Relaxed structures: I41/a NbO2(101) on I4/mmm Ca4As2O(001)

1 cell of NbO2(101) on 5 of Ca4As2O(001), with [11-1] along [2-10]; the film is strained by +4.7% and −4.1% in the plane and +0.6% along its normal. The learned potential PET-MAD placed the film on the substrate, for up to three pairs of terminations. DFT then relaxed up to 6 Å on each side of the interface, with the rest of the substrate held and the rest of the film rigid, and the same atoms of each slab alone.

The interface (30 As, 60 Ca, 80 Nb and 175 O atoms), relaxed in r2SCAN+rVV10:
345
Lattice="4.5304 9.0607 0 -9.0607 4.5304 0 0 0 64" pbc="T T F"
Ca 0.002 0.004 7.252
Ca -4.529 4.535 7.252
Ca 0.001 4.535 7.252
Ca -4.529 9.065 7.252
Ca 0.002 9.065 7.252
As -2.268 2.263 7.658
As -6.798 6.793 7.658
As -2.268 6.793 7.658
As 2.263 6.793 7.658
As -2.268 11.324 7.658
O -4.531 4.529 9.723
O -0.001 4.529 9.723
O -4.531 9.06 9.723
O -0.001 9.06 9.723
O 4.53 9.06 9.723
Ca -0.003 2.265 9.773
Ca -6.798 4.53 9.77
Ca -2.268 4.53 9.77
Ca 2.263 4.53 9.77
Ca -4.533 6.795 9.773
Ca -0.003 6.795 9.773
Ca -2.268 9.061 9.77
Ca 2.263 9.061 9.77
Ca -4.533 11.326 9.773
Ca -0.003 11.326 9.773
As -2.265 2.265 11.871
As -6.796 6.795 11.871
As -2.265 6.795 11.871
As 2.265 6.795 11.871
As -2.265 11.326 11.871
Ca 0 0 12.4
Ca -4.53 4.53 12.4
Ca 0 4.53 12.4
Ca -4.53 9.061 12.4
Ca 0 9.061 12.4
Ca -2.265 2.265 14.816
Ca -6.796 6.795 14.816
Ca -2.265 6.795 14.816
Ca 2.265 6.795 14.816
Ca -2.265 11.326 14.816
As 0 0 15.345
As -4.53 4.53 15.345
As 0 4.53 15.345
As -4.53 9.061 15.345
As 0 9.061 15.345
Ca -4.53 2.265 17.447
O -2.265 2.265 17.447
Ca 0 2.265 17.447
Ca -6.796 4.53 17.447
Ca -2.265 4.53 17.447
Ca 2.265 4.53 17.447
O -6.796 6.795 17.447
Ca -4.53 6.795 17.447
O -2.265 6.795 17.447
Ca 0 6.795 17.447
O 2.265 6.795 17.447
Ca -2.265 9.061 17.447
Ca 2.265 9.061 17.447
Ca -4.53 11.326 17.447
O -2.265 11.326 17.447
As 0 0 19.55
As -4.53 4.53 19.55
As 0 4.53 19.55
As -4.53 9.061 19.55
As 0 9.061 19.55
Ca -2.265 2.265 20.079
Ca -6.796 6.795 20.079
Ca -2.265 6.795 20.079
Ca 2.265 6.795 20.079
Ca -2.265 11.326 20.079
Ca 0 0 22.495
Ca -4.53 4.53 22.495
Ca 0 4.53 22.495
Ca -4.53 9.061 22.495
Ca 0 9.061 22.495
As -2.265 2.265 23.024
As -6.796 6.795 23.024
As -2.265 6.795 23.024
As 2.265 6.795 23.024
As -2.265 11.326 23.024
O 4.524 9.056 24.832
O -4.561 4.547 24.944
O -4.507 9.023 24.928
Ca 0.015 2.222 25.039
Ca -4.582 6.776 25.043
Ca -6.744 9.025 24.984
Ca 2.295 9.105 25.026
Ca -2.306 4.533 25.144
O 0.009 4.527 25.066
Ca -0.002 6.809 25.05
Ca -4.488 11.324 25.081
Ca -4.578 2.317 25.204
Ca -2.271 9.055 25.181
O 0.022 9.082 25.21
Ca -6.842 4.514 25.294
As 2.379 6.772 26.987
As -6.867 6.814 27.181
As -2.366 2.432 27.314
Ca 0.213 4.405 27.412
As -2.036 6.773 27.426
As -2.563 11.176 27.36
Ca 0.213 9.08 27.743
Ca -4.407 8.871 27.969
Ca -4.486 5.179 28.221
Ca -0.655 0.34 28.412
O 0.546 5.652 29.242
O -5.619 3.717 29.404
Nb 2.26 6.53 29.495
O 1.891 8.447 29.522
O -4.769 6.874 29.694
O -5.851 9.368 29.752
O -0.037 10.078 29.797
Nb -2.862 12.201 29.994
Nb -1.235 5.482 30.071
O -4.872 11.838 30.071
O -3.224 8.956 30.255
O -0.964 1.444 30.408
O -3.008 4.604 30.395
Nb -4.21 2.924 30.601
Nb -4.961 8.12 30.942
Nb -1.469 9.132 30.9
O -7.612 4.946 31.044
O -0.952 7.272 31.008
Nb 1.787 9.822 30.98
O -0.132 4.114 31.184
O -1.665 11.148 31.327
Nb 0.613 2.241 31.354
O 1.775 6.533 31.593
O -6.578 7.577 31.91
O -4.942 4.23 31.978
O 0.193 9.388 32.181
Nb -5.341 11.562 32.213
O -2.832 2.547 32.303
Nb -0.029 5.859 32.312
Nb -3.246 5.192 32.386
O -3.918 6.925 32.394
Nb -6.81 3.648 32.483
O -4.85 9.787 32.475
O 2.89 9.011 32.602
O -2.279 9.007 32.741
O -0.058 2.198 33.245
O -1.593 5.372 33.473
O -3.905 12.261 33.454
Nb -1.873 1.554 33.692
Nb -7.212 7.07 33.778
O 1.111 4.773 33.861
O -6.607 5.283 33.867
Nb -0.79 9.604 33.881
O -1.218 11.449 33.942
O 0.143 7.38 33.956
Nb -3.801 8.5 34.061
O -3.857 4.613 34.296
O 2.913 6.89 34.373
O -5.576 7.861 34.74
O 1.131 10.043 34.757
Nb 1.195 6.258 35.05
O -0.64 0.448 35.284
O -1.58 3.254 35.301
O -2.885 7.107 35.251
O -3.878 10.095 35.257
Nb -5.444 4.036 35.402
Nb -2.177 5.077 35.421
Nb -4.566 12.254 35.388
O 1.173 2.51 35.73
O -1.069 9.34 35.788
O -2.71 12.546 35.933
O -0.373 5.801 36.138
Nb -2.813 8.833 36.413
O -4.585 2.695 36.639
O -5.592 5.681 36.635
O 2.195 5.01 36.691
O 1.256 7.832 36.672
Nb -0.382 2.088 36.785
Nb -6.219 7.734 36.792
Nb 0.705 9.642 36.761
O -5.281 11.718 37.161
O -2.147 1.423 37.312
O -2.934 4.94 37.368
O -4.341 8.238 37.506
Nb -4.704 4.284 37.891
Nb -1.262 5.792 37.913
Nb -3.408 12.228 37.879
O -0.508 3.674 38.033
O -8.562 5.215 38.046
O -1.815 7.601 38.007
O -2.756 10.42 37.987
Nb 2.256 6.6 38.264
O -0.184 9.627 38.538
O -6.902 7.407 38.75
O -6.26 3.853 38.939
O 0.515 6.078 38.885
Nb 0.358 2.338 39.272
Nb -5.048 7.708 39.283
Nb 1.618 10.354 39.252
O -3.507 3.117 39.377
O -4.443 5.921 39.393
O 2.318 8.322 39.42
O -5.738 9.868 39.419
Nb -1.755 9.177 39.623
O -1.747 5.366 39.882
O -3.97 12.138 39.941
O -1.156 1.727 40.308
O -3.465 8.546 40.255
Nb 3.378 6.986 40.569
O 0.603 3.981 40.819
O -7.518 5.706 40.802
O -0.703 7.835 40.769
O -1.696 10.822 40.775
Nb -6.914 3.92 40.906
Nb -3.261 4.764 40.92
Nb 0.005 5.805 40.939
O -5.706 7.768 41.248
O 1.114 10.067 41.307
O -5.058 4.213 41.451
O 1.809 6.528 41.656
Nb -0.63 9.56 41.931
O -2.403 3.422 42.157
O -3.41 6.409 42.153
O 3.439 8.56 42.19
O -4.683 10.268 42.209
Nb -1.642 1.308 42.279
Nb -7.26 7.346 42.303
Nb -4.036 8.461 42.31
O -3.098 12.445 42.679
O 0.035 2.151 42.831
O -0.752 5.668 42.886
O -2.159 8.966 43.024
Nb -5.756 3.894 43.397
Nb -2.521 5.011 43.409
Nb 0.921 6.519 43.431
O 0.367 8.329 43.525
O -0.573 11.148 43.505
O 1.675 4.402 43.551
O -6.379 5.943 43.564
Nb -4.623 11.858 43.782
O -2.532 1.294 44.056
O -4.719 8.135 44.268
O 2.697 6.806 44.403
O -4.077 4.58 44.458
Nb -0.73 2.021 44.77
Nb -6.52 7.595 44.79
Nb -2.866 8.435 44.801
O -1.325 3.845 44.895
O -2.261 6.649 44.911
O 4.501 9.049 44.938
O -3.555 10.595 44.937
Nb 0.428 9.905 45.141
O 0.435 6.093 45.4
O -6.318 3.805 45.459
O 1.027 2.454 45.826
O -1.283 9.273 45.773
Nb -3.501 12.244 46.087
O -4.043 2.489 46.293
O -5.336 6.433 46.32
O 1.48 8.562 46.287
O -6.276 9.239 46.337
Nb -4.731 4.648 46.424
Nb -1.079 5.491 46.438
Nb 2.188 6.532 46.457
O -1.234 1.734 46.825
O -3.523 8.495 46.766
O -2.875 4.941 46.969
O -5.069 11.786 47.174
Nb 1.552 10.288 47.449
O -0.22 4.15 47.675
O -7.97 4.757 47.708
O -1.227 7.136 47.672
O -2.501 10.996 47.727
Nb 0.54 2.036 47.797
Nb -5.078 8.073 47.821
Nb -1.854 9.189 47.829
O -5.446 4.112 48.197
O -6.843 7.408 48.349
O 1.431 6.395 48.404
O 0.024 9.693 48.542
Nb -3.574 4.622 48.915
Nb -0.339 5.739 48.927
Nb 3.103 7.247 48.949
O -2.921 2.815 49.023
O 2.55 9.056 49.043
O -4.196 6.67 49.082
O -5.203 9.66 49.069
Nb -6.971 3.525 49.3
O -0.349 2.022 49.574
O -2.536 8.862 49.786
O -4.181 12.064 49.921
O -1.894 5.308 49.976
Nb -7.608 7.279 50.288
Nb -4.338 8.323 50.309
Nb -0.683 9.163 50.319
O 0.858 4.572 50.413
O -0.078 7.376 50.429
O -6.908 5.247 50.456
O -1.373 11.323 50.455
Nb -1.92 1.572 50.659
O 2.618 6.821 50.918
O -4.135 4.533 50.977
O 0.887 10.008 51.347
O -5.85 7.698 51.392
Nb -5.834 3.917 51.61
O -1.844 3.16 51.812
O 3.631 9.309 51.81
Nb -2.584 5.387 51.938
O -3.159 7.19 51.859
O -4.1 9.967 51.892
Nb 1.129 6.247 52.033
Nb -4.756 11.795 51.99
O 0.896 2.405 52.234
O -1.389 9.213 52.207
O -0.693 5.654 52.429
O -2.959 12.575 52.631
Nb -0.767 1.926 53.049
O -4.972 2.661 53.241
O 0.878 7.861 53.24
Nb -2.967 8.811 53.237
O 1.896 4.849 53.27
O -5.861 5.5 53.267
Nb -6.462 7.28 53.382
Nb 0.12 9.912 53.406
O -3.262 4.838 53.751
O -4.71 8.073 53.844
O -2.5 1.316 53.894
O -5.441 11.718 53.957
Nb -1.405 5.515 54.293
Nb -3.619 12.355 54.413
O -0.784 3.623 54.535
O 0.197 0.589 54.644
Nb 1.802 6.477 54.609
O -2.013 7.374 54.584
O -3.107 10.418 54.652
Nb -4.768 4.316 55.042
O 0.206 6.015 55.442
O -6.537 3.729 55.456
O -7.122 7.223 55.52
O -0.331 9.713 55.547
Nb 0.078 2.266 55.582
Nb -2.138 9.028 55.642
Nb -5.258 8.019 55.742
O -6.037 9.674 55.787
Nb 1.617 10.106 55.78
O -3.735 3.074 55.925
O -4.717 5.949 55.93
O 1.984 8.339 55.855
O -1.28 1.807 56.777
O -3.532 8.456 56.764

The strained slab of I41/a NbO2(101) alone (80 Nb and 160 O atoms), relaxed in r2SCAN+rVV10:
240
Lattice="4.5304 9.0607 0 -9.0607 4.5304 0 0 0 43.2" pbc="T T F"
O 0.44 5.981 7.627
O -6.333 3.605 7.656
O -5.169 6.265 8.546
O -6.153 9.204 8.659
Nb -4.817 4.121 8.761
Nb 1.93 6.564 8.756
O -3.377 8.65 8.813
O -3.992 2.518 8.915
Nb -0.932 5.43 8.859
O 1.671 8.357 8.882
Nb -3.173 12.178 8.922
O -2.823 4.923 9.113
O -5.052 11.644 9.138
O -1.12 1.693 9.322
Nb -5.112 7.868 9.45
O -7.775 4.912 9.829
O -1.131 7.15 9.828
O 0.131 4.099 9.855
O -2.32 10.788 10.038
Nb 0.646 2.21 10.131
Nb 1.765 10.171 10.097
Nb -2.145 8.745 10.216
O -0.195 9.448 10.568
O -4.99 4.46 10.701
O 1.903 6.345 10.726
O -6.486 7.437 10.806
O -3.664 7.26 10.987
Nb -6.713 3.537 11.202
Nb -3.071 4.824 11.178
Nb 0.037 5.861 11.165
Nb -5.319 11.493 11.164
O -2.635 3.002 11.297
O -4.696 9.694 11.326
O 2.906 8.878 11.375
O -0.047 2.208 11.964
O -2.115 8.934 12.135
O -1.577 5.485 12.278
O -3.797 12.181 12.272
Nb -1.834 1.481 12.511
Nb -0.305 9.714 12.521
Nb -7.213 6.922 12.586
O -1.014 11.47 12.585
O 1.059 4.747 12.718
O -6.646 5.161 12.672
O 0.291 7.443 12.686
Nb -3.952 8.431 12.888
O -3.897 4.68 13.121
O 2.968 6.809 13.236
O -5.642 7.794 13.552
O 1.237 10.016 13.681
Nb 1.206 6.234 13.865
O -0.629 0.424 14.098
O -1.569 3.23 14.116
O -2.874 7.083 14.066
O -3.867 10.071 14.072
Nb -5.433 4.012 14.216
Nb -2.166 5.053 14.236
Nb -4.555 12.23 14.202
O 1.184 2.486 14.544
O -1.058 9.316 14.603
O -2.699 12.523 14.747
O -0.362 5.777 14.953
Nb -2.802 8.809 15.227
O -5.581 5.657 15.45
O -4.574 2.671 15.453
O 2.206 4.986 15.505
O 1.268 7.808 15.486
Nb -0.371 2.064 15.6
Nb -6.208 7.71 15.607
Nb 0.717 9.618 15.575
O -5.269 11.694 15.975
O -2.136 1.399 16.127
O -2.923 4.916 16.182
O -4.33 8.214 16.32
Nb -4.693 4.26 16.705
Nb -1.251 5.768 16.728
Nb -3.397 12.204 16.693
O -0.497 3.65 16.848
O -1.804 7.577 16.822
O -2.745 10.396 16.801
O -8.55 5.192 16.861
Nb 2.267 6.577 17.078
O -0.173 9.603 17.353
O -6.89 7.383 17.564
O 0.526 6.054 17.7
O -6.248 3.829 17.754
Nb 0.369 2.314 18.087
Nb -5.037 7.684 18.098
Nb 1.629 10.331 18.066
O -3.496 3.093 18.192
O -4.432 5.897 18.207
O 2.329 8.298 18.235
O -5.727 9.844 18.234
Nb -1.744 9.153 18.437
O -1.736 5.342 18.697
O -3.959 12.114 18.756
O -1.145 1.703 19.123
O -3.454 8.522 19.07
Nb 3.389 6.962 19.383
O 0.614 3.957 19.634
O -7.507 5.682 19.616
O -0.692 7.811 19.584
O -1.684 10.799 19.59
Nb -6.903 3.897 19.72
Nb -3.25 4.74 19.735
Nb 0.016 5.781 19.754
O -5.694 7.744 20.063
O 1.125 10.043 20.121
O -5.047 4.189 20.265
O 1.821 6.505 20.471
Nb -0.619 9.536 20.745
O -2.391 3.398 20.971
O -3.399 6.385 20.968
O 3.45 8.536 21.005
O -4.672 10.244 21.023
Nb -1.631 1.284 21.093
Nb -7.249 7.322 21.118
Nb -4.025 8.437 21.125
O -3.087 12.422 21.493
O 0.046 2.127 21.645
O -0.741 5.644 21.7
O -2.148 8.942 21.838
Nb -5.745 3.87 22.212
Nb -2.51 4.988 22.223
Nb 0.932 6.495 22.246
O 0.378 8.305 22.34
O -0.562 11.124 22.32
O 1.686 4.378 22.366
O -6.368 5.919 22.379
Nb -4.612 11.834 22.597
O -2.521 1.27 22.871
O -4.708 8.111 23.082
O 2.709 6.782 23.218
O -4.066 4.556 23.272
Nb -0.718 1.997 23.584
Nb -6.509 7.572 23.605
Nb -2.855 8.411 23.616
O -1.314 3.821 23.71
O -2.25 6.625 23.726
O 4.512 9.025 23.753
O -3.544 10.571 23.752
Nb 0.439 9.881 23.955
O 0.446 6.07 24.215
O -6.307 3.781 24.274
O 1.038 2.43 24.641
O -1.272 9.249 24.588
Nb -3.489 12.22 24.901
O -4.032 2.465 25.108
O -5.324 6.409 25.135
O 1.491 8.539 25.102
Nb -4.72 4.624 25.238
O -6.265 9.215 25.152
Nb -1.068 5.467 25.253
Nb 2.199 6.508 25.272
O -1.223 1.71 25.639
O -3.512 8.472 25.581
O -2.864 4.917 25.783
O -5.058 11.762 25.989
Nb 1.564 10.264 26.264
O -0.209 4.126 26.489
O -7.958 4.733 26.523
O -1.216 7.113 26.486
O -2.49 10.972 26.541
Nb 0.551 2.012 26.611
Nb -5.067 8.049 26.636
Nb -1.842 9.165 26.643
O -5.435 4.088 27.011
O 1.442 6.371 27.218
O -6.832 7.385 27.163
O 0.035 9.669 27.357
Nb -3.562 4.598 27.73
Nb -0.328 5.715 27.741
O -2.91 2.791 27.838
Nb 3.114 7.223 27.764
O -4.185 6.647 27.897
O 2.561 9.032 27.858
O -5.192 9.636 27.884
Nb -6.959 3.501 28.115
O -0.338 1.998 28.389
O -2.525 8.838 28.6
O -4.17 12.04 28.736
O -1.883 5.284 28.79
Nb -7.596 7.255 29.103
Nb -4.326 8.299 29.123
Nb -0.672 9.139 29.134
O 0.869 4.548 29.228
O -0.067 7.352 29.244
O -6.897 5.223 29.271
O -1.362 11.299 29.27
Nb -1.909 1.548 29.474
O 2.629 6.797 29.733
O -4.124 4.509 29.792
O -5.839 7.674 30.207
O 0.898 9.984 30.161
Nb -5.823 3.893 30.424
O -1.833 3.136 30.627
O 3.642 9.285 30.625
O -3.148 7.166 30.673
O -4.089 9.944 30.706
Nb -2.572 5.363 30.752
Nb 1.14 6.223 30.847
Nb -4.745 11.771 30.804
O 0.907 2.381 31.049
O -1.378 9.189 31.022
O -0.682 5.63 31.243
O -2.948 12.551 31.445
Nb -0.756 1.902 31.864
O -4.961 2.637 32.056
O 1.908 4.825 32.085
O -5.85 5.476 32.081
O 0.889 7.837 32.054
Nb -2.956 8.787 32.051
Nb -6.451 7.256 32.197
Nb 0.132 9.888 32.22
O -3.251 4.814 32.566
O -2.488 1.292 32.708
O -4.699 8.05 32.658
O -5.43 11.694 32.772
Nb -1.394 5.491 33.108
Nb -3.608 12.331 33.227
O -0.773 3.599 33.35
Nb 1.813 6.453 33.423
O -2.002 7.35 33.399
O 0.208 0.565 33.459
O -3.096 10.394 33.466
Nb -4.757 4.292 33.857
O -6.526 3.705 34.271
O 0.217 5.991 34.256
O -7.111 7.199 34.334
Nb 0.089 2.242 34.396
O -0.32 9.689 34.361
Nb -2.127 9.004 34.457
Nb -5.246 7.995 34.556
O -6.026 9.65 34.601
Nb 1.628 10.082 34.595
O -3.724 3.05 34.739
O -4.705 5.925 34.745
O 1.995 8.315 34.669
O -1.269 1.783 35.592
O -3.521 8.432 35.579
